Relaxed point defects in CuGaO2 (R-3m)

Each is one defect in a periodic cell, named by the atoms that it adds and removes. Nearby atoms may have rearranged, and its site needn't be the most stable one. Unless it was free, the lattice is the bulk crystal's, which may come from another functional.

One O vacancy (Cu20Ga20O39), loosely relaxed in r2SCAN:
79
Lattice="0 10.2745 0 7.415 4.2811 -5.7161 -7.415 4.2811 -5.7161" pbc="T T T"
Cu -0.024 8.562 -11.041
O -1.504 11.139 -9.589
O 1.495 11.137 -9.592
O -0.003 13.691 -9.582
O -1.484 16.247 -9.603
O 1.48 16.246 -9.602
Ga -1.461 7.723 -8.671
Ga 1.457 7.72 -8.665
Ga -2.977 10.278 -8.57
Ga -0.004 10.253 -8.65
Ga 2.97 10.277 -8.575
Ga -1.483 12.842 -8.56
Ga 1.476 12.84 -8.56
Ga -2.974 15.419 -8.578
Ga -0.003 15.407 -8.578
Ga 2.969 15.416 -8.576
O -2.943 6.865 -7.592
O -0.004 6.878 -7.615
O 2.94 6.864 -7.59
O -4.454 9.423 -7.571
O -1.462 9.404 -7.605
O 1.456 9.404 -7.605
O 4.448 9.424 -7.573
O -2.973 11.986 -7.563
O -0.002 11.962 -7.57
O 2.967 11.983 -7.566
O -4.444 14.555 -7.564
O -1.483 14.561 -7.566
O 1.479 14.56 -7.566
O 4.443 14.551 -7.563
Cu -4.442 4.288 -5.723
Cu -1.479 4.285 -5.718
Cu 1.474 4.285 -5.718
Cu 4.453 4.287 -5.721
Cu -5.933 6.845 -5.718
Cu 5.928 6.847 -5.715
Cu -2.935 6.876 -5.738
Cu -0.005 6.896 -5.746
Cu 2.934 6.871 -5.736
Cu -4.455 9.42 -5.719
Cu -1.434 9.407 -5.731
Cu 1.444 9.419 -5.73
Cu 4.439 9.425 -5.721
Cu -0.005 11.937 -5.709
Cu -5.931 11.976 -5.729
Cu -2.956 11.979 -5.708
Cu 2.944 11.965 -5.713
Cu 5.941 11.979 -5.729
O -4.436 4.293 -3.883
O -1.486 4.278 -3.87
O 1.478 4.28 -3.871
O 4.427 4.294 -3.882
O -2.965 6.856 -3.882
O -0.003 6.867 -3.882
O 2.961 6.856 -3.881
O -4.455 9.415 -3.866
O -1.469 9.429 -3.86
O 1.464 9.431 -3.858
O 4.448 9.419 -3.869
O -2.956 11.981 -3.856
O 2.95 11.983 -3.862
O -0.003 11.97 -3.844
Ga -2.97 3.419 -2.854
Ga -0.003 3.426 -2.864
Ga 2.964 3.42 -2.856
Ga -1.479 6 -2.879
Ga 1.475 6.001 -2.878
Ga -2.966 8.566 -2.875
Ga 2.961 8.568 -2.875
Ga -0.002 8.585 -2.814
Ga -1.467 11.12 -2.809
Ga 1.464 11.121 -2.807
O -0.002 5.144 -1.857
O -1.491 7.705 -1.855
O 1.488 7.706 -1.856
O -1.484 2.577 -1.841
O 1.481 2.577 -1.844
O -0.003 10.274 -1.722
Cu -0.002 5.138 -0.004

One O vacancy (Cu20Ga20O39, charge +1, atomic moments summing to 0.7 μB), loosely relaxed in r2SCAN:
79
Lattice="0 10.2745 0 7.415 4.2811 -5.7161 -7.415 4.2811 -5.7161" pbc="T T T"
Cu -0.027 8.558 -11.234
O -1.481 11.132 -9.583
O 1.471 11.127 -9.584
O -0.003 13.701 -9.587
O -1.489 16.28 -9.593
O 1.485 16.279 -9.589
Ga -1.54 7.68 -8.567
Ga 1.544 7.674 -8.554
Ga -2.979 10.282 -8.584
Ga -0.004 10.346 -8.554
Ga 2.97 10.278 -8.585
Ga -1.494 12.866 -8.57
Ga 1.487 12.864 -8.567
Ga -2.993 15.407 -8.579
Ga -0.002 15.414 -8.594
Ga 2.989 15.402 -8.576
O -2.983 6.845 -7.563
O 2.988 6.841 -7.559
O 0 6.911 -7.63
O -4.441 9.418 -7.572
O -1.437 9.395 -7.624
O 1.432 9.392 -7.624
O 4.437 9.417 -7.574
O -2.959 11.985 -7.569
O -0.001 12.017 -7.554
O 2.956 11.981 -7.571
O -4.456 14.549 -7.561
O 4.456 14.545 -7.558
O -1.484 14.583 -7.574
O 1.482 14.582 -7.572
Cu -1.482 4.298 -5.722
Cu 1.474 4.293 -5.721
Cu -5.975 6.807 -5.711
Cu 5.97 6.808 -5.711
Cu -2.958 6.853 -5.716
Cu -0.001 6.904 -5.747
Cu 2.954 6.856 -5.712
Cu -4.439 9.42 -5.722
Cu -1.445 9.407 -5.741
Cu 1.43 9.398 -5.739
Cu 4.43 9.422 -5.725
Cu -5.952 12.027 -5.72
Cu -2.949 11.975 -5.715
Cu 0.003 11.977 -5.702
Cu 2.945 11.976 -5.718
Cu 5.958 12.036 -5.722
Cu -4.502 14.543 -5.715
Cu 4.504 14.542 -5.712
O -4.46 4.276 -3.871
O -1.487 4.279 -3.872
O 1.478 4.28 -3.872
O 4.448 4.28 -3.87
O -2.97 6.85 -3.872
O -0.005 6.854 -3.886
O 2.96 6.852 -3.868
O -4.449 9.417 -3.871
O -1.481 9.419 -3.878
O 1.471 9.419 -3.877
O 4.44 9.42 -3.873
O -2.96 11.983 -3.863
O -0.004 11.978 -3.854
O 2.954 11.986 -3.867
Ga -2.943 3.416 -2.855
Ga -0.002 3.424 -2.865
Ga 2.94 3.418 -2.854
Ga -1.479 5.997 -2.871
Ga 1.472 5.998 -2.87
Ga -2.96 8.561 -2.871
Ga 2.954 8.564 -2.87
Ga -0.002 8.571 -2.842
Ga -1.467 11.115 -2.834
Ga 1.465 11.117 -2.837
O -0.001 5.14 -1.855
O -1.484 7.706 -1.851
O 1.483 7.706 -1.85
O -1.473 2.564 -1.84
O 1.475 2.564 -1.84
O 0 10.265 -1.801
Cu 0 5.139 -0.007

One O vacancy (Cu20Ga20O39, charge +2), relaxed in HSE06:
79
Lattice="0 10.2745 0 7.415 4.2811 -5.7161 -7.415 4.2811 -5.7161" pbc="T T T"
O -1.434 11.1 -9.572
O 1.428 11.096 -9.571
O -0.003 13.718 -9.592
O -1.478 16.343 -9.574
O 1.472 16.34 -9.574
Ga -2.968 10.278 -8.598
Ga 2.963 10.276 -8.597
Ga -1.502 12.895 -8.59
Ga 1.498 12.894 -8.59
Ga -3.009 15.389 -8.581
Ga -0.002 15.432 -8.609
Ga 3.005 15.388 -8.581
Ga -1.624 7.633 -8.421
Ga 1.62 7.632 -8.421
Ga -0.003 10.444 -8.421
O -0.001 6.949 -7.63
O -4.418 9.403 -7.582
O -1.404 9.382 -7.635
O 1.401 9.381 -7.635
O 4.415 9.403 -7.581
O -2.932 11.978 -7.585
O 2.929 11.978 -7.584
O -4.472 14.537 -7.567
O 4.469 14.537 -7.564
O -1.486 14.614 -7.589
O 1.483 14.612 -7.589
O -3.044 6.811 -7.525
O 3.042 6.811 -7.525
O -0.001 12.096 -7.54
Cu -1.479 4.311 -5.727
Cu 1.474 4.307 -5.727
Cu -6.006 6.774 -5.708
Cu -3.004 6.827 -5.682
Cu 2.998 6.831 -5.682
Cu 5.998 6.78 -5.709
Cu -0.001 6.895 -5.734
Cu -4.422 9.415 -5.729
Cu -1.454 9.394 -5.747
Cu 1.444 9.385 -5.748
Cu 4.42 9.418 -5.729
Cu -2.943 11.976 -5.727
Cu 2.942 11.981 -5.728
Cu -5.964 12.072 -5.713
Cu -0.002 12.06 -5.697
Cu 5.961 12.076 -5.713
Cu -4.55 14.53 -5.709
Cu 4.544 14.528 -5.708
Cu 7.384 14.547 -5.738
O -4.514 4.259 -3.853
O -1.488 4.282 -3.869
O 1.482 4.282 -3.87
O 4.509 4.26 -3.853
O -0.004 6.839 -3.876
O -4.448 9.421 -3.874
O -1.501 9.403 -3.897
O 1.494 9.403 -3.898
O 4.443 9.422 -3.874
O -2.971 11.988 -3.87
O -0.002 11.997 -3.869
O 2.966 11.991 -3.871
O -2.978 6.84 -3.848
O 2.972 6.84 -3.849
Ga -2.919 3.416 -2.864
Ga -0.002 3.419 -2.855
Ga 2.914 3.417 -2.862
Ga -1.482 5.991 -2.852
Ga 1.477 5.991 -2.852
Ga -2.957 8.552 -2.856
Ga -0.002 8.553 -2.893
Ga 2.953 8.553 -2.856
Ga -1.473 11.116 -2.883
Ga 1.469 11.116 -2.884
O -0.001 5.134 -1.855
O 0 10.255 -1.916
O -1.47 2.549 -1.844
O 1.467 2.548 -1.843
O -1.48 7.706 -1.848
O 1.478 7.705 -1.849
Cu -0.001 5.145 -0.01

One O vacancy (Cu20Ga20O39, charge +1, atomic moments summing to 0.6 μB), loosely relaxed in HSE06:
79
Lattice="0 10.2745 0 7.415 4.2811 -5.7161 -7.415 4.2811 -5.7161" pbc="T T T"
Cu -0.025 8.56 -11.264
O -1.472 11.124 -9.577
O 1.463 11.12 -9.578
O -0.003 13.704 -9.585
O -1.484 16.29 -9.588
O 1.479 16.289 -9.586
Ga -2.977 10.281 -8.583
Ga 2.97 10.278 -8.585
Ga -1.495 12.87 -8.573
Ga 1.489 12.869 -8.571
Ga -2.992 15.403 -8.58
Ga -0.002 15.414 -8.595
Ga 2.989 15.401 -8.579
Ga -1.566 7.664 -8.536
Ga 1.565 7.66 -8.529
Ga -0.003 10.374 -8.526
O -2.996 6.835 -7.556
O 2.998 6.834 -7.554
O -0.001 6.921 -7.637
O -4.436 9.415 -7.576
O -1.427 9.389 -7.633
O 1.423 9.387 -7.632
O 4.432 9.414 -7.578
O -2.953 11.983 -7.574
O 0 12.032 -7.552
O 2.95 11.98 -7.575
O -4.46 14.548 -7.569
O 4.458 14.545 -7.567
O -1.483 14.586 -7.577
O 1.482 14.585 -7.577
Cu -1.484 4.298 -5.722
Cu 1.477 4.295 -5.721
Cu -5.973 6.811 -5.712
Cu -2.97 6.847 -5.709
Cu 2.966 6.85 -5.707
Cu 5.968 6.813 -5.712
Cu -0.002 6.897 -5.745
Cu -4.44 9.42 -5.723
Cu -1.447 9.405 -5.744
Cu 1.438 9.401 -5.742
Cu 4.432 9.422 -5.725
Cu -5.949 12.027 -5.723
Cu -2.952 11.978 -5.716
Cu 0 11.993 -5.7
Cu 2.947 11.978 -5.718
Cu 5.952 12.033 -5.723
Cu -4.502 14.543 -5.717
Cu 4.502 14.542 -5.716
O -4.473 4.275 -3.866
O -1.487 4.28 -3.868
O 1.479 4.28 -3.868
O 4.463 4.277 -3.866
O -2.972 6.846 -3.864
O 2.964 6.848 -3.863
O -0.004 6.851 -3.88
O -4.45 9.417 -3.868
O -1.486 9.418 -3.88
O 1.477 9.417 -3.878
O 4.442 9.42 -3.87
O -2.963 11.985 -3.861
O -0.003 11.984 -3.854
O 2.956 11.986 -3.863
Ga -2.942 3.418 -2.859
Ga -0.002 3.423 -2.861
Ga 2.939 3.419 -2.857
Ga -1.48 5.995 -2.866
Ga 1.475 5.996 -2.865
Ga -2.961 8.559 -2.869
Ga -0.003 8.572 -2.852
Ga 2.956 8.56 -2.867
Ga -1.467 11.118 -2.843
Ga 1.463 11.119 -2.843
O -0.001 5.14 -1.858
O -1.483 7.706 -1.857
O 1.48 7.707 -1.857
O -1.476 2.564 -1.845
O 1.476 2.564 -1.845
O -0.002 10.265 -1.818
Cu -0.001 5.14 -0.007

One O vacancy (Cu20Ga20O39), relaxed in HSE06:
79
Lattice="0 10.2745 0 7.415 4.2811 -5.7161 -7.415 4.2811 -5.7161" pbc="T T T"
Cu -0.019 8.561 -11.043
O -1.498 11.138 -9.585
O 1.49 11.136 -9.589
O -0.003 13.694 -9.579
O -1.486 16.252 -9.598
O 1.482 16.252 -9.597
Ga -1.464 7.72 -8.659
Ga 1.462 7.717 -8.654
Ga -2.975 10.279 -8.573
Ga -0.003 10.258 -8.64
Ga 2.969 10.278 -8.577
Ga -1.485 12.845 -8.565
Ga 1.479 12.844 -8.565
Ga -2.976 15.417 -8.578
Ga -0.002 15.409 -8.58
Ga 2.971 15.415 -8.577
O -2.946 6.864 -7.595
O -0.002 6.88 -7.616
O 2.944 6.862 -7.593
O -4.449 9.422 -7.575
O -1.459 9.404 -7.609
O 1.455 9.403 -7.607
O 4.444 9.422 -7.576
O -2.968 11.986 -7.566
O -0.002 11.969 -7.577
O 2.963 11.982 -7.568
O -4.447 14.555 -7.57
O -1.483 14.562 -7.571
O 1.48 14.562 -7.57
O 4.445 14.551 -7.568
Cu -4.447 4.287 -5.725
Cu -1.483 4.285 -5.719
Cu 1.477 4.285 -5.719
Cu 4.454 4.285 -5.722
Cu -5.934 6.845 -5.719
Cu 5.93 6.846 -5.716
Cu -2.944 6.869 -5.739
Cu -0.004 6.888 -5.742
Cu 2.941 6.865 -5.736
Cu -4.454 9.42 -5.719
Cu -1.443 9.41 -5.731
Cu 1.45 9.419 -5.729
Cu 4.441 9.425 -5.722
Cu -0.004 11.949 -5.712
Cu -5.932 11.981 -5.728
Cu -2.959 11.981 -5.708
Cu 2.948 11.971 -5.712
Cu 5.938 11.983 -5.728
O -4.44 4.291 -3.879
O -1.485 4.278 -3.868
O 1.477 4.279 -3.868
O 4.433 4.292 -3.877
O -2.966 6.854 -3.88
O -0.003 6.863 -3.875
O 2.96 6.855 -3.878
O -4.451 9.416 -3.864
O -1.472 9.428 -3.859
O 1.465 9.429 -3.856
O 4.444 9.42 -3.866
O -2.955 11.981 -3.853
O 2.948 11.982 -3.857
O -0.004 11.973 -3.846
Ga -2.968 3.42 -2.856
Ga -0.003 3.424 -2.863
Ga 2.963 3.421 -2.858
Ga -1.481 5.998 -2.876
Ga 1.476 5.999 -2.876
Ga -2.965 8.563 -2.873
Ga 2.961 8.565 -2.872
Ga -0.003 8.586 -2.815
Ga -1.463 11.119 -2.809
Ga 1.457 11.12 -2.808
O -0.002 5.143 -1.861
O -1.49 7.703 -1.858
O 1.486 7.704 -1.859
O -1.486 2.577 -1.846
O 1.483 2.577 -1.847
O -0.004 10.272 -1.733
Cu -0.002 5.139 -0.004
